Relaxed point defects in ZrPbO4 (P2/c)

Each is one defect in a periodic cell, named by the atoms that it adds and removes. Nearby atoms may have rearranged, and its site needn't be the most stable one. Unless it was free, the lattice is the bulk crystal's, which may come from another functional.

O in place of one Pb atom (O65Pb15Zr16, charge -2), loosely relaxed in r2SCAN:
96
Lattice="9.9986 -5.8835 0.0575 -9.9986 -5.8835 -0.0575 0.0329 -5.8835 -10.7184" pbc="T T T"
O 4.004 -12.189 -10.484
O -6.05 -12.366 -10.365
O -6.16 -9.5 -10.403
O -1.334 -15.36 -10.289
O -1.015 -12.402 -10.281
O -1.276 -9.513 -10.257
O 3.727 -9.407 -10.28
O -1.058 -6.522 -10.342
Zr -4.986 -10.694 -9.454
Zr 0.047 -16.593 -9.408
Pb -2.489 -13.68 -9.406
Zr 0.048 -10.769 -9.408
Zr 4.989 -10.812 -9.437
Pb -2.461 -7.775 -9.384
Pb 2.518 -7.769 -9.387
O 2.519 -13.178 -8.619
O 1.383 -9.498 -8.505
O 6.353 -9.471 -8.471
O -3.652 -9.435 -8.472
O -3.845 -12.352 -8.447
O 6.09 -12.389 -8.398
O 1.12 -6.504 -8.417
O 1.164 -15.448 -8.324
O 1.384 -12.349 -8.159
O -0.985 -11.231 -7.662
O -6.049 -11.116 -7.697
O -1.152 -5.369 -7.695
O -1.338 -14.062 -7.588
O 4.014 -11.074 -7.595
O -1.285 -8.234 -7.615
O 3.648 -8.145 -7.581
O 3.275 -13.707 -7.528
Pb -7.559 -9.876 -6.809
Pb -2.449 -9.908 -6.738
Pb 2.498 -9.901 -6.7
Pb 7.493 -9.892 -6.69
Zr 0.012 -6.902 -6.708
Zr 5.013 -6.914 -6.713
Zr -4.98 -6.826 -6.708
Zr 0.002 -12.885 -6.619
O -3.654 -8.162 -5.865
O -3.856 -11.191 -5.792
O 1.327 -8.211 -5.806
O 6.324 -8.194 -5.777
O 1.119 -11.207 -5.705
O 6.102 -11.197 -5.686
O -8.749 -8.269 -5.713
O 1.104 -5.335 -5.716
O -6.286 -9.413 -5.09
O -1.107 -12.353 -4.973
O -1.108 -6.464 -4.993
O 3.9 -6.451 -4.997
O -6.108 -6.45 -4.992
O -1.323 -9.475 -4.947
O 3.692 -9.45 -4.949
O -1.352 -3.594 -4.945
Zr -4.99 -10.736 -4.097
Pb -2.509 -7.76 -4.055
Zr 0.037 -10.719 -4.006
Zr 4.959 -10.705 -3.951
Pb -7.476 -7.797 -4.05
Pb 2.509 -7.776 -4.026
Pb 7.478 -7.773 -3.979
Zr 0.003 -4.852 -4.009
O -3.672 -9.454 -3.194
O 1.412 -9.522 -3.167
O 1.107 -12.386 -3.07
O 6.33 -9.46 -3.082
O -3.915 -6.457 -3.105
O 1.101 -6.487 -3.076
O 6.115 -6.435 -3.068
O 1.382 -3.631 -3.097
O -1.068 -11.2 -2.303
O -6.306 -8.208 -2.29
O -1.334 -8.208 -2.301
O 3.714 -8.198 -2.304
O -6.114 -5.287 -2.311
O -1.111 -5.311 -2.318
O 3.906 -5.296 -2.348
O -1.305 -2.331 -2.272
Pb -2.478 -9.869 -1.398
Zr -5 -6.903 -1.371
Pb -2.476 -4.006 -1.362
Zr 0.057 -6.987 -1.309
Zr 4.988 -6.931 -1.285
Pb 2.539 -4.05 -1.307
Zr 0.023 -1.038 -1.34
Pb 2.51 -9.791 -1.233
O 1.169 -8.349 -0.587
O -3.655 -8.178 -0.505
O 1.336 -2.349 -0.45
O 1.13 -11.249 -0.368
O 6.388 -8.201 -0.408
O -3.832 -5.341 -0.41
O 1.111 -5.324 -0.38
O 6.202 -5.299 -0.394

O in place of one Pb atom (O65Pb15Zr16, charge -4), loosely relaxed in r2SCAN:
96
Lattice="9.9986 -5.8835 0.0575 -9.9986 -5.8835 -0.0575 0.0329 -5.8835 -10.7184" pbc="T T T"
O -1.257 -12.257 -10.483
O -6.062 -12.361 -10.351
O 4.028 -12.279 -10.381
O -6.168 -9.507 -10.433
O -1.313 -15.325 -10.291
O -1.228 -9.474 -10.256
O 3.699 -9.456 -10.25
O -1.054 -6.477 -10.339
Zr 0.084 -16.546 -9.386
Pb -2.483 -13.652 -9.405
Zr 0.081 -10.845 -9.357
Zr 4.995 -10.836 -9.405
Zr -5.012 -10.658 -9.406
Pb -2.42 -7.778 -9.379
Pb 2.528 -7.769 -9.378
O 0.556 -12.853 -8.889
O -3.576 -9.476 -8.506
O 6.342 -9.46 -8.48
O 1.342 -9.402 -8.477
O 1.276 -15.452 -8.355
O -3.865 -12.351 -8.446
O 6.178 -12.351 -8.383
O 1.123 -6.486 -8.445
O 1.509 -12.049 -8.113
O -6.072 -11.214 -7.695
O -1.098 -5.318 -7.685
O -1.39 -14.077 -7.561
O -1.08 -11.181 -7.64
O 4.014 -11.107 -7.575
O -1.293 -8.18 -7.567
O 3.679 -8.171 -7.58
O -6.134 -8.312 -7.426
Zr 0.081 -12.821 -6.764
Pb -7.449 -9.809 -6.799
Zr -5.009 -6.929 -6.76
Pb -2.464 -9.876 -6.698
Pb 2.517 -9.876 -6.706
Pb 7.483 -9.889 -6.688
Zr 0.045 -6.869 -6.724
Zr 5.027 -6.918 -6.695
O -3.871 -11.19 -5.772
O -3.619 -8.186 -5.806
O 1.36 -8.174 -5.81
O 1.328 -14.078 -5.732
O 1.14 -11.178 -5.713
O 6.32 -8.202 -5.737
O 1.151 -5.291 -5.743
O 6.173 -11.193 -5.641
O -1.06 -12.385 -5.011
O -6.071 -6.473 -4.985
O -1.059 -6.47 -4.995
O 3.927 -6.494 -4.963
O -6.363 -9.539 -4.872
O -1.307 -9.483 -4.913
O 3.705 -9.46 -4.94
O -1.325 -3.596 -4.938
Pb -7.461 -7.788 -4.053
Zr -4.976 -10.776 -4.039
Zr 0.032 -10.763 -4.022
Zr 5.011 -10.713 -3.975
Pb 2.511 -7.787 -4.011
Pb 7.525 -7.785 -3.972
Pb -2.485 -7.744 -4.047
Zr 0.034 -4.839 -4.045
O -3.656 -9.468 -3.172
O 1.419 -9.546 -3.201
O 1.111 -12.391 -3.058
O -3.894 -6.463 -3.077
O 1.112 -6.474 -3.081
O 1.348 -3.591 -3.082
O 6.359 -9.477 -3.049
O 6.136 -6.476 -3.024
O -1.111 -5.297 -2.375
O -1.075 -11.195 -2.302
O -6.315 -8.188 -2.252
O -1.336 -8.197 -2.299
O 3.712 -8.194 -2.289
O -6.112 -5.291 -2.337
O 3.917 -5.32 -2.274
O -1.298 -2.319 -2.242
Pb -2.48 -9.863 -1.378
Zr -4.999 -6.874 -1.355
Pb 2.51 -9.802 -1.261
Zr 0.033 -6.942 -1.316
Pb -2.444 -4.035 -1.313
Pb 2.531 -4.022 -1.316
Zr 0.02 -1.031 -1.319
Zr 4.982 -6.96 -1.229
O 1.156 -8.337 -0.674
O -3.68 -8.186 -0.497
O 1.361 -2.311 -0.456
O 1.126 -11.222 -0.373
O 6.405 -8.205 -0.39
O -3.895 -5.304 -0.399
O 1.09 -5.285 -0.407
O 6.186 -5.298 -0.384

O in place of one Pb atom (O65Pb15Zr16, charge +1, atomic moments summing to 0.8 μB), loosely relaxed in r2SCAN:
96
Lattice="9.9986 -5.8835 0.0575 -9.9986 -5.8835 -0.0575 0.0329 -5.8835 -10.7184" pbc="T T T"
O -1.327 -9.389 -10.371
O -1.129 -6.458 -10.368
O -1.393 -15.377 -10.292
O -6.053 -12.372 -10.331
O -0.986 -12.324 -10.295
O -6.37 -9.535 -10.25
O 3.684 -9.472 -10.265
O 3.459 -12.342 -10.099
Zr 0.025 -16.607 -9.467
Zr -0.003 -10.565 -9.513
Pb -2.439 -13.602 -9.402
O 2.58 -13.059 -9.409
Zr -5.012 -10.696 -9.351
Pb 2.527 -7.767 -9.361
Pb -2.519 -7.73 -9.385
Zr 5.05 -10.569 -9.226
O 1.754 -12.332 -8.739
O 1.395 -15.358 -8.528
O -3.554 -9.499 -8.499
O 1.37 -9.484 -8.462
O 1.11 -6.473 -8.461
O -3.825 -12.339 -8.42
O 6.051 -12.319 -8.427
O 6.382 -9.392 -8.363
O -1.213 -14.098 -7.662
O -6.082 -11.272 -7.672
O -0.884 -11.225 -7.747
O -1.283 -8.193 -7.652
O -1.059 -5.289 -7.707
O 3.891 -11.203 -7.61
O 3.747 -8.269 -7.622
O -6.118 -8.365 -7.513
Pb -7.438 -9.85 -6.784
Pb -2.425 -9.893 -6.723
Pb 2.507 -9.863 -6.654
Zr -5.004 -6.973 -6.738
Zr 5.036 -6.953 -6.683
Zr 0.042 -6.894 -6.725
Zr -0.051 -12.803 -6.589
Pb 7.57 -9.915 -6.62
O 1.379 -14.038 -5.847
O -3.851 -11.189 -5.767
O -3.611 -8.189 -5.798
O 1.375 -8.158 -5.813
O 6.406 -8.19 -5.766
O 1.141 -5.268 -5.77
O 1.115 -11.208 -5.748
O 6.135 -11.177 -5.69
O -1.122 -12.369 -4.991
O -1.29 -9.489 -4.953
O -6.103 -6.475 -5.01
O -1.079 -6.451 -5.017
O -6.351 -9.49 -4.891
O 3.7 -9.442 -4.903
O 3.956 -6.503 -4.941
O -1.258 -3.549 -4.938
Zr -5.003 -10.738 -4.08
Pb -7.5 -7.776 -4.068
Zr 4.983 -10.769 -3.994
Zr 0.026 -10.725 -3.97
Pb 2.52 -7.778 -3.998
Pb 7.496 -7.825 -3.97
Pb -2.487 -7.75 -4.034
Zr 0.03 -4.879 -4.016
O 1.382 -9.496 -3.154
O 1.055 -12.392 -3.072
O -3.684 -9.49 -3.123
O 6.278 -9.447 -3.078
O -3.899 -6.458 -3.059
O 1.119 -6.474 -3.064
O 1.316 -3.557 -3.109
O 6.121 -6.492 -2.994
O -1.131 -11.192 -2.293
O -6.361 -8.157 -2.251
O -1.362 -8.192 -2.271
O -6.118 -5.281 -2.305
O -1.119 -5.294 -2.324
O 3.645 -8.154 -2.177
O 3.902 -5.32 -2.248
O -1.393 -2.315 -2.242
Zr 5.042 -6.927 -1.381
Pb -2.558 -4.041 -1.389
Pb 2.511 -3.977 -1.352
Pb -2.561 -9.894 -1.348
Pb 2.491 -9.846 -1.253
Zr 0.028 -6.972 -1.332
Zr -5.018 -6.897 -1.344
Zr -0.019 -1.08 -1.332
O 1.141 -8.361 -0.545
O 1.088 -11.274 -0.397
O -3.695 -8.201 -0.418
O 6.243 -8.215 -0.354
O -3.905 -5.309 -0.36
O 1.124 -5.316 -0.405
O 1.262 -2.391 -0.378
O 5.924 -5.334 -0.262

O in place of one Pb atom (O65Pb15Zr16, charge -1, atomic moments summing to 0.9 μB), loosely relaxed in r2SCAN:
96
Lattice="9.9986 -5.8835 0.0575 -9.9986 -5.8835 -0.0575 0.0329 -5.8835 -10.7184" pbc="T T T"
O -6.06 -12.358 -10.361
O 4.004 -12.189 -10.403
O -6.142 -9.477 -10.424
O -1.325 -15.352 -10.274
O -0.997 -12.382 -10.261
O -1.308 -9.461 -10.301
O 3.726 -9.384 -10.308
O -1.065 -6.499 -10.346
Zr -4.995 -10.691 -9.457
Zr -0.006 -10.677 -9.468
Zr 0.057 -16.594 -9.406
Pb -2.477 -13.667 -9.396
Zr 4.995 -10.753 -9.428
Pb 2.513 -7.772 -9.388
Pb -2.484 -7.738 -9.396
O 2.516 -13.308 -8.669
O 1.402 -9.551 -8.501
O -3.652 -9.422 -8.486
O 1.292 -15.499 -8.354
O -3.825 -12.335 -8.439
O 6.115 -12.337 -8.384
O 6.368 -9.446 -8.435
O 1.112 -6.526 -8.403
O 1.54 -12.454 -8.225
O 3.356 -13.742 -7.657
O -0.942 -11.232 -7.692
O -6.04 -11.121 -7.692
O -1.117 -5.353 -7.678
O -1.275 -14.06 -7.605
O 3.987 -11.086 -7.604
O -1.286 -8.248 -7.647
O 3.659 -8.145 -7.591
Pb -2.456 -9.901 -6.751
Pb -7.569 -9.977 -6.745
Pb 2.513 -9.87 -6.68
Pb 7.532 -9.875 -6.681
Zr -0.015 -6.927 -6.699
Zr 5.03 -6.914 -6.716
Zr -4.928 -6.782 -6.691
Zr -0.036 -12.835 -6.576
O -3.655 -8.156 -5.863
O 1.307 -14.126 -5.756
O -3.843 -11.191 -5.782
O 1.327 -8.212 -5.795
O 6.349 -8.182 -5.78
O 1.119 -11.206 -5.73
O 6.108 -11.177 -5.682
O 1.08 -5.377 -5.68
O -6.295 -9.434 -5.102
O -1.11 -12.368 -4.961
O -1.319 -9.483 -4.964
O -1.135 -6.475 -4.984
O -6.121 -6.447 -5.017
O 3.9 -6.446 -5.004
O 3.699 -9.436 -4.935
O -1.338 -3.58 -4.937
Zr -4.985 -10.747 -4.08
Pb -7.49 -7.8 -4.08
Zr 0.046 -10.704 -4.001
Pb -2.521 -7.777 -4.042
Pb 2.508 -7.758 -4.017
Pb 7.452 -7.778 -3.96
Zr -0.034 -4.873 -3.977
Zr 4.939 -10.725 -3.936
O -3.676 -9.456 -3.179
O 1.407 -9.509 -3.163
O 1.096 -12.389 -3.085
O 6.304 -9.463 -3.092
O -3.928 -6.466 -3.098
O 6.095 -6.439 -3.052
O 1.355 -3.618 -3.128
O 1.091 -6.49 -3.05
O -1.072 -11.194 -2.31
O -6.327 -8.201 -2.312
O -1.333 -8.221 -2.29
O 3.686 -8.175 -2.28
O -6.125 -5.296 -2.303
O -1.137 -5.319 -2.295
O 3.89 -5.292 -2.329
O -1.329 -2.332 -2.271
Pb -2.478 -9.876 -1.379
Zr -5.012 -6.92 -1.364
Pb -2.522 -4.005 -1.379
Zr 0.053 -6.999 -1.289
Zr 4.95 -6.918 -1.251
Pb 2.513 -4.025 -1.333
Zr 0.01 -1.039 -1.348
Pb 2.506 -9.803 -1.233
O 1.159 -8.371 -0.547
O -3.651 -8.179 -0.487
O 1.128 -11.264 -0.365
O 6.367 -8.186 -0.414
O -3.842 -5.348 -0.408
O 1.108 -5.321 -0.383
O 6.18 -5.287 -0.381
O 1.298 -2.369 -0.431

O in place of one Pb atom (O65Pb15Zr16, charge -3, atomic moments summing to 0.9 μB), loosely relaxed in r2SCAN:
96
Lattice="9.9986 -5.8835 0.0575 -9.9986 -5.8835 -0.0575 0.0329 -5.8835 -10.7184" pbc="T T T"
O -1.151 -12.294 -10.373
O 4.007 -12.26 -10.378
O -6.16 -9.502 -10.439
O -1.314 -15.328 -10.28
O -6.048 -12.354 -10.349
O -1.255 -9.421 -10.315
O 3.704 -9.434 -10.259
O -1.058 -6.479 -10.342
Zr -0.008 -10.684 -9.453
Zr 0.082 -16.561 -9.398
Pb -2.496 -13.667 -9.389
Zr 4.976 -10.824 -9.396
Zr -5.01 -10.649 -9.406
Pb 2.537 -7.763 -9.379
Pb -2.453 -7.736 -9.375
O 0.725 -12.985 -8.842
O -3.548 -9.477 -8.518
O 1.364 -9.486 -8.493
O 6.336 -9.461 -8.463
O 1.259 -15.438 -8.355
O -3.849 -12.338 -8.442
O 6.157 -12.336 -8.37
O 1.133 -6.493 -8.437
O 1.591 -12.176 -8.138
O -6.071 -11.213 -7.7
O -0.992 -11.192 -7.687
O -1.105 -5.329 -7.692
O 3.984 -11.121 -7.569
O -1.263 -8.202 -7.607
O 3.674 -8.177 -7.585
O -1.389 -14.067 -7.55
O -6.144 -8.325 -7.447
Pb -7.452 -9.822 -6.799
Zr -5.02 -6.945 -6.754
Zr 0.057 -12.841 -6.707
Pb -2.442 -9.888 -6.716
Pb 2.525 -9.864 -6.684
Pb 7.484 -9.901 -6.679
Zr 0.039 -6.862 -6.715
Zr 5.024 -6.915 -6.704
O -3.854 -11.19 -5.781
O -3.607 -8.189 -5.825
O 1.361 -8.171 -5.814
O 6.318 -8.2 -5.751
O 1.339 -14.071 -5.734
O 1.13 -11.179 -5.731
O 1.138 -5.281 -5.736
O 6.163 -11.2 -5.647
O -1.069 -12.379 -5.015
O -6.084 -6.478 -4.987
O -1.067 -6.47 -4.988
O 3.93 -6.486 -4.97
O -6.363 -9.533 -4.875
O -1.3 -9.487 -4.931
O 3.704 -9.451 -4.928
O -1.332 -3.591 -4.93
Zr -4.971 -10.772 -4.048
Zr 0.04 -10.752 -4.015
Zr 4.997 -10.73 -3.986
Pb -7.459 -7.797 -4.041
Pb -2.495 -7.754 -4.05
Pb 2.511 -7.773 -4.009
Pb 7.5 -7.769 -3.987
Zr 0.018 -4.843 -4.025
O -3.658 -9.462 -3.169
O 1.418 -9.536 -3.198
O 1.106 -12.393 -3.064
O 6.325 -9.455 -3.081
O -3.89 -6.458 -3.077
O 1.107 -6.47 -3.068
O 1.337 -3.588 -3.072
O 6.129 -6.465 -3.021
O -1.072 -11.191 -2.303
O -1.34 -8.195 -2.293
O 3.695 -8.178 -2.28
O -6.106 -5.289 -2.33
O -1.118 -5.287 -2.336
O 3.913 -5.308 -2.281
O -1.321 -2.309 -2.26
O -6.323 -8.18 -2.239
Pb -2.484 -9.867 -1.374
Zr -4.995 -6.874 -1.353
Pb -2.504 -4.003 -1.369
Pb 2.512 -9.806 -1.258
Zr 0.037 -6.957 -1.312
Pb 2.532 -4.024 -1.314
Zr 0.014 -1.037 -1.329
Zr 4.963 -6.94 -1.226
O 1.15 -8.349 -0.652
O -3.663 -8.175 -0.491
O 1.128 -11.238 -0.377
O 6.389 -8.191 -0.389
O -3.863 -5.309 -0.391
O 1.09 -5.294 -0.382
O 6.178 -5.291 -0.369
O 1.334 -2.335 -0.43

Zr in place of one O atom (O63Pb16Zr17, charge +2), loosely relaxed in r2SCAN:
96
Lattice="9.9986 -5.8835 0.0575 -9.9986 -5.8835 -0.0575 0.0329 -5.8835 -10.7184" pbc="T T T"
O -1.091 -6.714 -10.475
O -1.43 -9.51 -10.365
O -6.083 -12.315 -10.304
O 4.087 -12.245 -10.345
O 3.788 -9.418 -10.29
O -1.16 -15.673 -10.229
O 3.569 -15.205 -10.195
O -0.535 -12.36 -10.209
Zr -0.09 -14.255 -9.466
Pb -2.874 -13.286 -9.531
Zr 0.051 -10.465 -9.539
Zr 5.143 -10.67 -9.372
Pb -2.57 -7.814 -9.425
Zr 0.071 -5.468 -9.358
Zr -5.16 -10.577 -9.302
Pb 2.628 -7.862 -9.327
Pb 2.67 -13.147 -9.099
O 1.15 -15.58 -8.583
O -3.658 -9.428 -8.458
O 6.159 -12.337 -8.379
O 1.517 -9.65 -8.44
O 6.4 -9.452 -8.384
O -4.075 -12.074 -8.258
O 1.142 -6.768 -8.252
O 3.873 -11.298 -7.71
O -6.3 -11.216 -7.673
O -0.869 -11.211 -7.744
O -1.233 -8.312 -7.733
O -1.019 -14.044 -7.635
O -6.157 -8.34 -7.589
O 3.77 -8.275 -7.559
O -1.124 -5.496 -7.639
Pb -7.586 -9.859 -6.766
Pb -2.436 -9.896 -6.728
Pb 7.576 -9.896 -6.701
Zr -4.899 -6.961 -6.724
Pb 2.605 -9.916 -6.619
Zr 4.961 -6.893 -6.613
Zr -0.071 -7.079 -6.511
Zr -0.164 -12.674 -6.406
O 1.375 -13.959 -5.936
O -3.869 -11.126 -5.764
O -3.586 -8.18 -5.787
O 6.416 -8.131 -5.832
O 1.12 -11.165 -5.687
O 6.134 -11.166 -5.715
O 1.418 -8.207 -5.714
O 1.012 -5.278 -5.747
O -1.151 -9.268 -5.055
O -6.087 -6.437 -5.063
O 8.737 -9.298 -4.963
O -1.247 -12.17 -4.878
O -6.416 -9.45 -4.93
O 3.75 -9.405 -4.891
O -1.129 -6.396 -4.878
O 3.913 -6.389 -4.912
Zr -4.985 -10.646 -4.073
Pb -7.497 -7.724 -4.143
Zr 4.999 -10.77 -4.008
Pb 7.402 -7.756 -3.974
Pb -2.503 -7.733 -3.963
Pb 2.587 -7.74 -3.972
Zr -0.007 -4.72 -4.046
Zr 0.033 -10.571 -3.94
O 1.093 -12.308 -3.162
O -3.521 -9.5 -3.247
O 6.278 -9.439 -3.119
O 1.222 -6.301 -3.124
O 1.219 -3.386 -3.063
O 1.369 -9.376 -3.046
O -3.896 -6.415 -3.037
O 6.102 -6.404 -3.041
O -1.016 -11.167 -2.265
O -6.402 -8.112 -2.316
O -1.104 -5.256 -2.293
O -6.125 -5.235 -2.323
O 3.974 -5.216 -2.271
O -1.403 -2.336 -2.306
O -1.286 -8.15 -2.188
O 3.621 -8.117 -2.15
Zr 0.133 -6.777 -1.505
Zr 0.062 -1.179 -1.488
Pb -2.47 -9.884 -1.37
Zr -5.08 -6.875 -1.36
Pb -2.636 -4.034 -1.405
Pb 2.566 -3.932 -1.376
Zr 5.018 -6.874 -1.325
Pb 2.467 -9.858 -1.219
O -3.854 -8.333 -0.733
O 1.1 -8.26 -0.454
O 6.243 -8.258 -0.416
O -8.825 -5.514 -0.443
O 1.251 -5.248 -0.421
O -3.912 -5.345 -0.278
O 6.243 -5.335 -0.318
O 1.222 -2.455 -0.272

Zr in place of one O atom (O63Pb16Zr17, charge +4), loosely relaxed in r2SCAN:
96
Lattice="9.9986 -5.8835 0.0575 -9.9986 -5.8835 -0.0575 0.0329 -5.8835 -10.7184" pbc="T T T"
O -1.109 -6.691 -10.48
O -1.421 -9.491 -10.361
O -6.029 -12.336 -10.289
O 4.076 -12.208 -10.331
O 3.817 -9.398 -10.334
O -1.162 -15.606 -10.214
O 3.574 -15.215 -10.2
O -0.909 -12.489 -10.219
Zr 0.069 -14.287 -9.533
Pb -2.813 -13.33 -9.42
Zr 5.148 -10.654 -9.386
Zr -5.126 -10.558 -9.366
Zr -0.053 -10.502 -9.434
Pb -2.575 -7.811 -9.408
Pb 2.633 -7.865 -9.336
Zr 0.054 -5.49 -9.345
Pb 2.694 -13.035 -9.001
O 1.162 -15.595 -8.531
O 1.498 -9.663 -8.476
O 6.449 -9.337 -8.469
O 6.174 -12.287 -8.374
O -3.663 -9.423 -8.44
O -3.894 -12.101 -8.262
O 1.142 -6.771 -8.254
O -1.173 -13.941 -7.849
O -0.916 -11.264 -7.701
O 3.867 -11.29 -7.72
O -6.186 -11.224 -7.694
O -1.214 -8.347 -7.742
O -6.148 -8.322 -7.59
O 3.776 -8.279 -7.566
O -1.145 -5.485 -7.643
Pb -7.526 -9.889 -6.768
Pb -2.455 -9.915 -6.707
Pb 7.558 -9.901 -6.712
Zr -4.885 -6.957 -6.709
Pb 2.569 -9.929 -6.624
Zr 4.954 -6.898 -6.594
Zr -0.073 -7.095 -6.508
Zr -0.209 -12.795 -6.373
O 1.393 -13.99 -5.956
O 6.429 -8.131 -5.851
O -3.592 -8.185 -5.775
O 1.044 -5.298 -5.768
O 1.068 -11.228 -5.737
O -3.892 -11.131 -5.734
O 6.127 -11.144 -5.725
O 1.389 -8.247 -5.702
O 8.843 -9.16 -5.101
O -6.075 -6.445 -5.053
O -1.182 -9.275 -5.038
O -1.267 -12.162 -4.872
O -6.399 -9.464 -4.935
O 3.732 -9.429 -4.902
O -1.152 -6.364 -4.912
O 3.919 -6.417 -4.909
Pb -7.472 -7.754 -4.127
Zr -0.013 -4.698 -4.108
Zr 4.99 -10.772 -3.993
Zr -4.992 -10.647 -4.025
Zr 0.052 -10.586 -3.982
Pb 2.573 -7.753 -3.963
Pb -2.509 -7.734 -3.97
Pb 7.391 -7.739 -3.966
O 1.108 -12.334 -3.175
O 6.31 -9.447 -3.151
O -3.614 -9.428 -3.118
O 1.4 -9.424 -3.053
O 1.168 -6.328 -3.145
O 1.244 -3.441 -3.072
O -3.892 -6.425 -3.024
O 6.091 -6.391 -3.011
O -1.135 -5.23 -2.362
O -0.996 -11.174 -2.289
O -6.359 -8.15 -2.294
O -6.07 -5.26 -2.266
O 3.896 -5.251 -2.26
O -1.389 -2.338 -2.323
O -1.275 -8.187 -2.235
O 3.644 -8.148 -2.166
Zr 0.041 -6.741 -1.556
Zr 0.057 -1.157 -1.5
Pb -2.414 -9.902 -1.367
Zr -5.07 -6.895 -1.358
Pb -2.63 -4.017 -1.404
Zr 4.996 -6.879 -1.313
Pb 2.499 -3.974 -1.338
Pb 2.483 -9.855 -1.227
O -3.594 -8.186 -0.49
O 1.115 -8.169 -0.503
O 6.227 -8.259 -0.398
O -8.846 -5.462 -0.427
O -3.857 -5.36 -0.257
O 1.074 -5.281 -0.337
O 6.225 -5.284 -0.335
O 1.278 -2.404 -0.324

Zr in place of one O atom (O63Pb16Zr17, charge +6), loosely relaxed in r2SCAN:
96
Lattice="9.9986 -5.8835 0.0575 -9.9986 -5.8835 -0.0575 0.0329 -5.8835 -10.7184" pbc="T T T"
O 3.943 -12.136 -10.459
O -1.076 -6.677 -10.472
O -6.294 -9.552 -10.401
O -1.462 -9.468 -10.36
O 3.793 -9.41 -10.353
O -5.964 -12.431 -10.295
O -1.119 -15.583 -10.23
O -0.924 -12.499 -10.194
Pb 3.05 -13.652 -9.489
Pb -2.882 -13.317 -9.516
Zr -0.047 -14.253 -9.409
Zr -0.055 -10.428 -9.413
Pb -2.595 -7.79 -9.435
Zr 0.085 -5.479 -9.374
Zr -5.028 -10.735 -9.331
Zr 5.091 -10.627 -9.345
Pb 2.627 -7.878 -9.32
O 1.291 -15.464 -8.564
O -3.719 -9.412 -8.451
O 6.458 -9.34 -8.503
O 6.079 -12.33 -8.429
O 1.475 -9.598 -8.429
O -3.838 -12.141 -8.205
O 1.175 -6.71 -8.237
O -1.195 -13.935 -7.763
O -1.235 -8.32 -7.765
O -6.174 -11.22 -7.684
O -0.882 -11.239 -7.693
O 3.872 -11.246 -7.713
O -6.323 -8.247 -7.665
O -1.103 -5.418 -7.665
O 3.797 -8.279 -7.56
Pb -7.573 -9.928 -6.744
Pb -2.479 -9.873 -6.718
Pb 7.564 -9.874 -6.72
Zr -4.923 -6.902 -6.706
Pb 2.577 -9.928 -6.606
Zr 4.949 -6.915 -6.553
Zr -0.069 -7.084 -6.514
Zr -0.214 -12.738 -6.33
O 1.352 -13.987 -5.943
O 6.118 -11.149 -5.76
O -3.623 -8.154 -5.79
O 6.392 -8.175 -5.81
O 1.064 -11.196 -5.68
O -3.893 -11.12 -5.748
O 1.387 -8.223 -5.686
O 1.028 -5.303 -5.73
O 8.813 -9.18 -5.061
O -6.095 -6.418 -5.057
O -6.38 -9.393 -5.025
O -1.194 -9.253 -5.04
O -1.144 -6.358 -4.904
O 3.906 -6.379 -4.899
O -1.27 -12.141 -4.819
O 3.69 -9.426 -4.835
Zr -5 -10.579 -4.069
Pb -7.507 -7.723 -4.144
Zr -0.032 -4.693 -4.064
Zr 5.012 -10.763 -4.017
Zr 0.019 -10.555 -3.96
Pb 7.403 -7.76 -3.963
Pb -2.49 -7.727 -3.97
Pb 2.561 -7.709 -3.948
O 1.149 -12.258 -3.124
O -3.603 -9.411 -3.132
O 6.285 -9.435 -3.102
O 1.188 -6.282 -3.086
O 6.12 -6.349 -3.065
O 1.273 -9.28 -2.961
O -3.868 -6.415 -3.031
O 1.209 -3.384 -3.043
O -6.358 -8.197 -2.351
O -0.994 -11.186 -2.258
O -6.043 -5.312 -2.292
O -1.109 -5.259 -2.305
O 3.903 -5.233 -2.31
O -1.402 -2.358 -2.31
O -1.268 -8.18 -2.165
O 3.614 -8.155 -2.121
Zr 0.055 -6.748 -1.514
Zr 0.062 -1.204 -1.513
Pb 2.476 -9.968 -1.365
Pb -2.441 -9.944 -1.378
Zr -5.072 -6.975 -1.415
Zr 5.051 -6.842 -1.423
Pb -2.649 -4.041 -1.385
Pb 2.482 -4.003 -1.337
O -3.635 -8.28 -0.528
O 6.184 -8.243 -0.406
O -8.798 -5.459 -0.429
O 1.045 -5.265 -0.285
O 6.189 -5.319 -0.322
O 1.259 -2.416 -0.297
O 1.345 -8.015 -0.188
O -3.767 -5.491 -0.223
